Relaxed structures from a DFT study of a free-standing (112) film of 4 cation layers cut from anatase (I41/amd) TiO2; bare

They can include metastable forms, forms that only their symmetry keeps from distorting, and reference structures, such as a clean host or a free molecule. Many lattices were held, and may come from another functional. Learned potentials proposed many of the starting structures, and made any amorphous part.

A film (16 O and 8 Ti atoms), relaxed in r2SCAN+rVV10:
24
Lattice="5.3382 0 0 0 5.4615 0 0 0 22.8" pbc="T T F"
O 1.419 0.149 6.996
O 2.591 2.88 6.994
Ti 1.555 1.668 7.97
Ti 2.458 4.399 7.97
O 2.71 0.815 9
O 1.305 3.545 9.002
O 5.322 1.475 9.194
O 4.03 4.205 9.194
Ti 4.129 0.423 10.241
Ti 5.223 3.154 10.242
O 3.977 2.134 11.206
O 0.036 4.865 11.206
O 2.705 0.023 11.594
O 1.308 2.753 11.595
Ti 2.554 1.733 12.559
Ti 1.46 4.464 12.559
O 1.36 0.681 13.606
O 2.654 3.413 13.605
O 3.972 1.34 13.8
O 0.042 4.07 13.801
Ti 5.127 0.486 14.83
Ti 4.224 3.217 14.83
O 5.262 2.005 15.806
O 4.088 4.736 15.805
